Relaxed structures from a DFT study of the reaction SiCl2(g) → SiCl2* (addition to dangling bonds; the Si atom bridges the two sites) at the two atoms of one dimer (bare Si and bare Si) on otherwise Cl-covered Si(001)-2×1

They can include metastable forms and reference structures, such as a clean host or a free molecule. Learned potentials proposed many of the starting structures, and made any amorphous part.

A slab (Cl14H32Si112), relaxed in r2SCAN+rVV10 with the first 64 atoms held:
158
Lattice="15.3748 0 0 0 15.3748 0 0 0 27.5" pbc="T T F"
H 1.922 0.789 6
H 5.766 0.789 6
H 9.609 0.789 6
H 13.453 0.789 6
H 1.922 3.055 6
H 5.766 3.055 6
H 9.609 3.055 6
H 13.453 3.055 6
H 1.922 4.633 6
H 5.766 4.633 6
H 9.609 4.633 6
H 13.453 4.633 6
H 1.922 6.899 6
H 5.766 6.899 6
H 9.609 6.899 6
H 13.453 6.899 6
H 1.922 8.476 6
H 5.766 8.476 6
H 9.609 8.476 6
H 13.453 8.476 6
H 1.922 10.742 6
H 5.766 10.742 6
H 9.609 10.742 6
H 13.453 10.742 6
H 1.922 12.32 6
H 5.766 12.32 6
H 9.609 12.32 6
H 13.453 12.32 6
H 1.922 14.586 6
H 5.766 14.586 6
H 9.609 14.586 6
H 13.453 14.586 6
Si 1.922 1.922 6.968
Si 5.766 1.922 6.968
Si 9.609 1.922 6.968
Si 13.453 1.922 6.968
Si 1.922 5.766 6.968
Si 5.766 5.766 6.968
Si 9.609 5.766 6.968
Si 13.453 5.766 6.968
Si 1.922 9.609 6.968
Si 5.766 9.609 6.968
Si 9.609 9.609 6.968
Si 13.453 9.609 6.968
Si 1.922 13.453 6.968
Si 5.766 13.453 6.968
Si 9.609 13.453 6.968
Si 13.453 13.453 6.968
Si 0 1.922 8.327
Si 3.844 1.922 8.327
Si 7.687 1.922 8.327
Si 11.531 1.922 8.327
Si 0 5.766 8.327
Si 3.844 5.766 8.327
Si 7.687 5.766 8.327
Si 11.531 5.766 8.327
Si 0 9.609 8.327
Si 3.844 9.609 8.327
Si 7.687 9.609 8.327
Si 11.531 9.609 8.327
Si 0 13.453 8.327
Si 3.844 13.453 8.327
Si 7.687 13.453 8.327
Si 11.531 13.453 8.327
Si 3.873 0 9.683
Si 7.657 0 9.686
Si 11.558 0 9.686
Si 15.341 0 9.686
Si 3.88 3.846 9.688
Si 7.655 3.842 9.681
Si 11.568 3.84 9.676
Si 15.346 3.844 9.685
Si 3.876 7.687 9.685
Si 7.653 7.687 9.686
Si 11.551 7.687 9.687
Si 15.343 7.687 9.685
Si 3.881 11.529 9.688
Si 7.656 11.533 9.681
Si 11.568 11.534 9.676
Si 15.346 11.531 9.685
Si 9.616 3.83 10.944
Si 9.616 11.545 10.944
Si 1.921 0 10.963
Si 9.608 0 10.972
Si 1.925 3.844 10.964
Si 1.922 7.687 10.963
Si 9.6 7.687 10.975
Si 1.925 11.531 10.964
Si 5.763 0 11.117
Si 13.448 0 11.122
Si 13.452 3.842 11.119
Si 5.772 3.851 11.129
Si 5.764 7.687 11.127
Si 13.445 7.687 11.116
Si 5.773 11.523 11.129
Si 13.452 11.532 11.119
Si 1.921 1.922 12.286
Si 9.605 1.925 12.288
Si 9.577 5.743 12.275
Si 1.923 5.766 12.286
Si 1.923 9.609 12.286
Si 9.577 9.632 12.274
Si 9.605 13.449 12.288
Si 1.921 13.453 12.286
Si 5.764 1.922 12.514
Si 13.448 1.923 12.521
Si 5.784 5.773 12.536
Si 13.451 5.769 12.515
Si 5.785 9.601 12.536
Si 13.451 9.606 12.515
Si 5.764 13.453 12.514
Si 13.448 13.451 12.521
Si 0.091 1.921 13.766
Si 3.75 1.923 13.768
Si 7.774 1.926 13.768
Si 11.432 1.925 13.775
Si 11.431 5.726 13.762
Si 0.093 5.766 13.767
Si 3.754 5.768 13.767
Si 7.8 5.825 13.804
Si 7.8 9.549 13.804
Si 0.093 9.609 13.767
Si 3.754 9.607 13.767
Si 11.431 9.649 13.762
Si 7.774 13.448 13.768
Si 11.432 13.45 13.775
Si 0.091 13.453 13.766
Si 3.75 13.453 13.767
Si 10.442 7.688 14.54
Si 0.711 0 14.98
Si 3.13 0 14.981
Si 8.392 0 14.977
Si 10.81 0 14.981
Si 0.711 3.843 14.979
Si 3.13 3.846 14.98
Si 10.778 3.834 14.994
Si 8.361 3.861 14.978
Si 0.711 7.687 14.982
Si 3.132 7.688 14.983
Si 0.711 11.532 14.979
Si 3.13 11.529 14.98
Si 8.361 11.513 14.978
Si 10.778 11.541 14.994
Si 8.246 7.687 15.224
Cl 0.006 0 16.915
Cl 3.831 0 16.916
Cl 7.689 -0.001 16.913
Cl 11.513 0 16.917
Cl 0.004 3.842 16.914
Cl 3.824 3.843 16.918
Cl 7.67 3.863 16.92
Cl 11.493 3.889 16.926
Cl 3.853 7.688 16.913
Cl 15.36 7.687 16.912
Cl 0.005 11.532 16.914
Cl 3.824 11.534 16.918
Cl 7.67 11.51 16.92
Cl 11.494 11.487 16.926

A slab (Cl16H32Si113), relaxed in r2SCAN+rVV10 with the first 64 atoms held:
161
Lattice="15.3748 0 0 0 15.3748 0 0 0 27.5" pbc="T T F"
H 1.922 0.789 6
H 5.766 0.789 6
H 9.609 0.789 6
H 13.453 0.789 6
H 1.922 3.055 6
H 5.766 3.055 6
H 9.609 3.055 6
H 13.453 3.055 6
H 1.922 4.633 6
H 5.766 4.633 6
H 9.609 4.633 6
H 13.453 4.633 6
H 1.922 6.899 6
H 5.766 6.899 6
H 9.609 6.899 6
H 13.453 6.899 6
H 1.922 8.476 6
H 5.766 8.476 6
H 9.609 8.476 6
H 13.453 8.476 6
H 1.922 10.742 6
H 5.766 10.742 6
H 9.609 10.742 6
H 13.453 10.742 6
H 1.922 12.32 6
H 5.766 12.32 6
H 9.609 12.32 6
H 13.453 12.32 6
H 1.922 14.586 6
H 5.766 14.586 6
H 9.609 14.586 6
H 13.453 14.586 6
Si 1.922 1.922 6.968
Si 5.766 1.922 6.968
Si 9.609 1.922 6.968
Si 13.453 1.922 6.968
Si 1.922 5.766 6.968
Si 5.766 5.766 6.968
Si 9.609 5.766 6.968
Si 13.453 5.766 6.968
Si 1.922 9.609 6.968
Si 5.766 9.609 6.968
Si 9.609 9.609 6.968
Si 13.453 9.609 6.968
Si 1.922 13.453 6.968
Si 5.766 13.453 6.968
Si 9.609 13.453 6.968
Si 13.453 13.453 6.968
Si 0 1.922 8.327
Si 3.844 1.922 8.327
Si 7.687 1.922 8.327
Si 11.531 1.922 8.327
Si 0 5.766 8.327
Si 3.844 5.766 8.327
Si 7.687 5.766 8.327
Si 11.531 5.766 8.327
Si 0 9.609 8.327
Si 3.844 9.609 8.327
Si 7.687 9.609 8.327
Si 11.531 9.609 8.327
Si 0 13.453 8.327
Si 3.844 13.453 8.327
Si 7.687 13.453 8.327
Si 11.531 13.453 8.327
Si 3.877 0 9.688
Si 7.657 -0.001 9.688
Si 15.343 0 9.682
Si 3.883 3.847 9.694
Si 7.652 3.844 9.689
Si 11.543 3.844 9.691
Si 15.337 3.843 9.683
Si 3.876 7.684 9.683
Si 7.662 7.686 9.682
Si 11.571 7.681 9.675
Si 15.347 7.686 9.679
Si 3.878 11.532 9.683
Si 7.655 11.533 9.68
Si 11.569 11.54 9.67
Si 15.347 11.531 9.681
Si 11.552 15.371 9.693
Si 9.621 7.667 10.948
Si 9.616 11.541 10.939
Si 1.92 -0.001 10.963
Si 9.597 0 10.989
Si 1.92 3.84 10.957
Si 9.588 3.854 10.986
Si 1.924 7.683 10.961
Si 1.927 11.528 10.962
Si 5.771 0.006 11.13
Si 13.452 0.004 11.117
Si 13.44 3.844 11.112
Si 5.776 3.862 11.148
Si 5.768 7.676 11.115
Si 13.461 7.683 11.109
Si 5.768 11.526 11.122
Si 13.452 11.534 11.106
Si 9.693 9.61 12.217
Si 1.919 1.922 12.285
Si 9.604 1.928 12.308
Si 1.915 5.759 12.28
Si 9.611 5.779 12.321
Si 1.932 9.606 12.284
Si 9.606 13.433 12.307
Si 1.919 13.45 12.283
Si 5.773 1.928 12.535
Si 13.448 1.924 12.512
Si 13.412 5.76 12.503
Si 5.762 9.591 12.507
Si 13.438 9.614 12.487
Si 5.76 13.448 12.524
Si 13.459 13.453 12.504
Si 5.786 5.793 12.568
Si 7.845 9.552 13.636
Si 0.06 5.748 13.728
Si 0.074 9.623 13.726
Si 0.088 1.924 13.765
Si 3.747 1.924 13.767
Si 7.782 1.944 13.806
Si 11.443 1.94 13.779
Si 3.737 5.77 13.776
Si 11.424 5.867 13.787
Si 11.454 9.487 13.759
Si 3.751 9.589 13.79
Si 0.093 13.451 13.767
Si 3.744 13.452 13.768
Si 7.761 13.461 13.811
Si 11.453 13.453 13.767
Si 7.807 5.833 13.862
Si 8.505 11.452 14.795
Si 0.619 7.685 14.919
Si 10.911 11.471 14.914
Si 0.708 0.001 14.978
Si 3.127 0.002 14.979
Si 8.421 0.011 15.008
Si 10.84 0.004 14.985
Si 3.121 3.844 14.979
Si 0.702 3.851 14.974
Si 8.44 3.875 15.011
Si 10.863 3.897 14.964
Si 3.024 7.672 14.975
Si 8.692 7.78 14.962
Si 0.709 11.521 14.974
Si 3.131 11.524 14.974
Si 11.103 7.696 15.274
Cl 15.218 7.69 16.828
Cl 3.842 3.833 16.911
Cl 0.008 3.854 16.913
Cl 11.558 3.892 16.91
Cl 7.809 10.905 16.879
Cl 0.009 11.515 16.911
Cl 3.875 11.516 16.905
Cl 11.495 11.484 16.896
Cl 0.009 15.371 16.915
Cl 3.838 15.369 16.914
Cl 11.541 15.364 16.923
Cl 7.769 3.896 16.968
Cl 3.453 7.613 16.989
Cl 7.735 15.315 16.954
Si 8.124 8.601 17.109
Cl 6.42 8.168 18.101
Cl 9.624 8.625 18.469

A slab (Cl16H32Si113), relaxed in r2SCAN+rVV10 with the first 64 atoms held:
161
Lattice="15.3748 0 0 0 15.3748 0 0 0 27.5" pbc="T T F"
H 1.922 0.789 6
H 5.766 0.789 6
H 9.609 0.789 6
H 13.453 0.789 6
H 1.922 3.055 6
H 5.766 3.055 6
H 9.609 3.055 6
H 13.453 3.055 6
H 1.922 4.633 6
H 5.766 4.633 6
H 9.609 4.633 6
H 13.453 4.633 6
H 1.922 6.899 6
H 5.766 6.899 6
H 9.609 6.899 6
H 13.453 6.899 6
H 1.922 8.476 6
H 5.766 8.476 6
H 9.609 8.476 6
H 13.453 8.476 6
H 1.922 10.742 6
H 5.766 10.742 6
H 9.609 10.742 6
H 13.453 10.742 6
H 1.922 12.32 6
H 5.766 12.32 6
H 9.609 12.32 6
H 13.453 12.32 6
H 1.922 14.586 6
H 5.766 14.586 6
H 9.609 14.586 6
H 13.453 14.586 6
Si 1.922 1.922 6.968
Si 5.766 1.922 6.968
Si 9.609 1.922 6.968
Si 13.453 1.922 6.968
Si 1.922 5.766 6.968
Si 5.766 5.766 6.968
Si 9.609 5.766 6.968
Si 13.453 5.766 6.968
Si 1.922 9.609 6.968
Si 5.766 9.609 6.968
Si 9.609 9.609 6.968
Si 13.453 9.609 6.968
Si 1.922 13.453 6.968
Si 5.766 13.453 6.968
Si 9.609 13.453 6.968
Si 13.453 13.453 6.968
Si 0 1.922 8.327
Si 3.844 1.922 8.327
Si 7.687 1.922 8.327
Si 11.531 1.922 8.327
Si 0 5.766 8.327
Si 3.844 5.766 8.327
Si 7.687 5.766 8.327
Si 11.531 5.766 8.327
Si 0 9.609 8.327
Si 3.844 9.609 8.327
Si 7.687 9.609 8.327
Si 11.531 9.609 8.327
Si 0 13.453 8.327
Si 3.844 13.453 8.327
Si 7.687 13.453 8.327
Si 11.531 13.453 8.327
Si 3.872 0 9.682
Si 7.651 0 9.676
Si 11.567 0 9.676
Si 15.347 0 9.682
Si 3.874 3.844 9.684
Si 7.655 3.844 9.681
Si 11.563 3.844 9.681
Si 15.344 3.845 9.684
Si 3.88 7.687 9.69
Si 7.666 7.687 9.695
Si 11.553 7.687 9.695
Si 15.339 7.687 9.69
Si 3.874 11.53 9.684
Si 7.654 11.531 9.68
Si 11.563 11.531 9.68
Si 15.345 11.53 9.684
Si 9.609 -0.001 10.937
Si 1.922 0 10.966
Si 1.922 3.843 10.965
Si 9.609 3.847 10.954
Si 1.922 7.687 10.963
Si 9.61 7.686 11
Si 1.922 11.532 10.965
Si 9.608 11.527 10.952
Si 5.763 0 11.114
Si 13.456 0 11.113
Si 5.766 3.846 11.118
Si 13.452 3.846 11.118
Si 5.775 7.687 11.132
Si 13.445 7.687 11.131
Si 5.766 11.528 11.118
Si 13.452 11.529 11.117
Si 1.922 1.923 12.289
Si 9.609 1.914 12.252
Si 9.61 5.746 12.311
Si 1.921 5.766 12.286
Si 1.922 9.609 12.286
Si 9.61 9.629 12.306
Si 1.922 13.453 12.289
Si 9.609 13.458 12.252
Si 5.763 1.922 12.508
Si 13.455 1.922 12.509
Si 5.774 5.76 12.529
Si 13.444 5.76 12.529
Si 5.774 9.615 12.529
Si 13.446 9.615 12.527
Si 5.763 13.453 12.508
Si 13.455 13.453 12.508
Si 7.79 1.914 13.733
Si 11.428 1.914 13.732
Si 7.79 13.461 13.733
Si 11.429 13.462 13.733
Si 0.09 1.922 13.769
Si 3.754 1.922 13.769
Si 7.787 5.734 13.796
Si 11.431 5.738 13.797
Si 0.092 5.764 13.768
Si 3.751 5.765 13.768
Si 0.093 9.61 13.769
Si 3.751 9.61 13.768
Si 7.789 9.639 13.794
Si 11.433 9.641 13.791
Si 0.09 13.453 13.769
Si 3.753 13.453 13.769
Si 0.712 0 14.982
Si 3.132 0 14.982
Si 8.402 0 14.955
Si 10.816 0 14.955
Si 0.714 3.843 14.981
Si 3.13 3.843 14.98
Si 8.392 3.8 14.997
Si 10.83 3.801 14.996
Si 0.709 7.687 14.981
Si 3.132 7.688 14.981
Si 8.378 7.687 14.959
Si 10.842 7.692 14.959
Si 0.714 11.532 14.981
Si 3.13 11.532 14.98
Si 8.391 11.573 14.995
Si 10.828 11.574 14.994
Cl 0.008 0 16.917
Cl 3.836 0.001 16.916
Cl 7.524 3.67 16.861
Cl 11.706 3.668 16.856
Cl 0.041 3.846 16.927
Cl 3.806 3.849 16.925
Cl 3.862 7.688 16.909
Si 9.612 7.686 16.934
Cl 15.348 7.686 16.908
Cl 0.039 11.528 16.926
Cl 3.809 11.528 16.924
Cl 7.53 11.69 16.862
Cl 11.69 11.69 16.861
Cl 7.7 15.37 16.89
Cl 11.517 15.371 16.89
Cl 9.613 6.034 18.114
Cl 9.601 9.315 18.142

A slab (Cl16H32Si113), relaxed in r2SCAN+rVV10 with the first 64 atoms held:
161
Lattice="15.3748 0 0 0 15.3748 0 0 0 27.5" pbc="T T F"
H 1.922 0.789 6
H 5.766 0.789 6
H 9.609 0.789 6
H 13.453 0.789 6
H 1.922 3.055 6
H 5.766 3.055 6
H 9.609 3.055 6
H 13.453 3.055 6
H 1.922 4.633 6
H 5.766 4.633 6
H 9.609 4.633 6
H 13.453 4.633 6
H 1.922 6.899 6
H 5.766 6.899 6
H 9.609 6.899 6
H 13.453 6.899 6
H 1.922 8.476 6
H 5.766 8.476 6
H 9.609 8.476 6
H 13.453 8.476 6
H 1.922 10.742 6
H 5.766 10.742 6
H 9.609 10.742 6
H 13.453 10.742 6
H 1.922 12.32 6
H 5.766 12.32 6
H 9.609 12.32 6
H 13.453 12.32 6
H 1.922 14.586 6
H 5.766 14.586 6
H 9.609 14.586 6
H 13.453 14.586 6
Si 1.922 1.922 6.968
Si 5.766 1.922 6.968
Si 9.609 1.922 6.968
Si 13.453 1.922 6.968
Si 1.922 5.766 6.968
Si 5.766 5.766 6.968
Si 9.609 5.766 6.968
Si 13.453 5.766 6.968
Si 1.922 9.609 6.968
Si 5.766 9.609 6.968
Si 9.609 9.609 6.968
Si 13.453 9.609 6.968
Si 1.922 13.453 6.968
Si 5.766 13.453 6.968
Si 9.609 13.453 6.968
Si 13.453 13.453 6.968
Si 0 1.922 8.327
Si 3.844 1.922 8.327
Si 7.687 1.922 8.327
Si 11.531 1.922 8.327
Si 0 5.766 8.327
Si 3.844 5.766 8.327
Si 7.687 5.766 8.327
Si 11.531 5.766 8.327
Si 0 9.609 8.327
Si 3.844 9.609 8.327
Si 7.687 9.609 8.327
Si 11.531 9.609 8.327
Si 0 13.453 8.327
Si 3.844 13.453 8.327
Si 7.687 13.453 8.327
Si 11.531 13.453 8.327
Si 3.872 0 9.682
Si 7.651 0 9.676
Si 11.568 0 9.676
Si 15.347 0 9.682
Si 3.874 3.844 9.684
Si 7.655 3.844 9.68
Si 11.564 3.844 9.68
Si 15.345 3.844 9.684
Si 3.88 7.687 9.69
Si 7.666 7.688 9.695
Si 11.553 7.688 9.695
Si 15.339 7.687 9.69
Si 3.874 11.53 9.684
Si 7.655 11.531 9.681
Si 11.563 11.531 9.681
Si 15.344 11.53 9.684
Si 9.609 0.001 10.936
Si 1.922 0 10.966
Si 1.922 3.843 10.965
Si 9.61 3.848 10.952
Si 1.922 7.687 10.963
Si 9.609 7.689 11
Si 1.922 11.531 10.965
Si 9.609 11.528 10.954
Si 5.762 0 11.114
Si 13.456 0 11.113
Si 5.766 3.846 11.117
Si 13.452 3.846 11.117
Si 5.775 7.688 11.132
Si 13.444 7.687 11.131
Si 5.767 11.528 11.118
Si 13.452 11.528 11.118
Si 1.922 1.922 12.289
Si 9.609 1.917 12.252
Si 9.611 5.746 12.306
Si 1.922 5.766 12.286
Si 1.922 9.609 12.286
Si 9.607 9.63 12.312
Si 1.922 13.452 12.289
Si 9.609 13.461 12.251
Si 5.764 1.922 12.508
Si 13.456 1.921 12.508
Si 5.773 5.76 12.528
Si 13.445 5.76 12.528
Si 5.774 9.615 12.531
Si 13.444 9.614 12.529
Si 5.763 13.453 12.508
Si 13.455 13.453 12.508
Si 7.79 1.913 13.733
Si 11.429 1.913 13.732
Si 7.791 13.46 13.732
Si 11.428 13.46 13.733
Si 0.091 1.921 13.769
Si 3.754 1.922 13.769
Si 7.789 5.734 13.792
Si 11.431 5.736 13.795
Si 0.093 5.765 13.768
Si 3.752 5.765 13.769
Si 0.092 9.609 13.768
Si 3.751 9.61 13.768
Si 7.786 9.637 13.801
Si 11.43 9.638 13.798
Si 0.09 13.453 13.769
Si 3.754 13.453 13.769
Si 0.712 0 14.982
Si 3.132 0 14.982
Si 8.402 0 14.954
Si 10.817 0 14.954
Si 0.714 3.843 14.98
Si 3.13 3.843 14.98
Si 8.393 3.801 14.994
Si 10.829 3.801 14.994
Si 0.711 7.687 14.982
Si 3.134 7.687 14.982
Si 8.375 7.682 14.961
Si 10.84 7.686 14.964
Si 0.713 11.531 14.98
Si 3.129 11.531 14.98
Si 8.389 11.575 14.998
Si 10.828 11.574 14.997
Cl 0.008 -0.001 16.917
Cl 3.835 0 16.917
Cl 7.7 0.007 16.889
Cl 11.518 0.004 16.89
Cl 7.533 3.693 16.863
Cl 11.693 3.682 16.859
Cl 0.038 3.845 16.925
Cl 3.806 3.846 16.925
Cl 3.873 7.688 16.908
Si 9.604 7.686 16.937
Cl 15.347 7.686 16.908
Cl 0.039 11.527 16.925
Cl 3.802 11.528 16.926
Cl 7.514 11.713 16.858
Cl 11.7 11.703 16.859
Cl 9.595 9.347 18.102
Cl 9.608 6.065 18.157
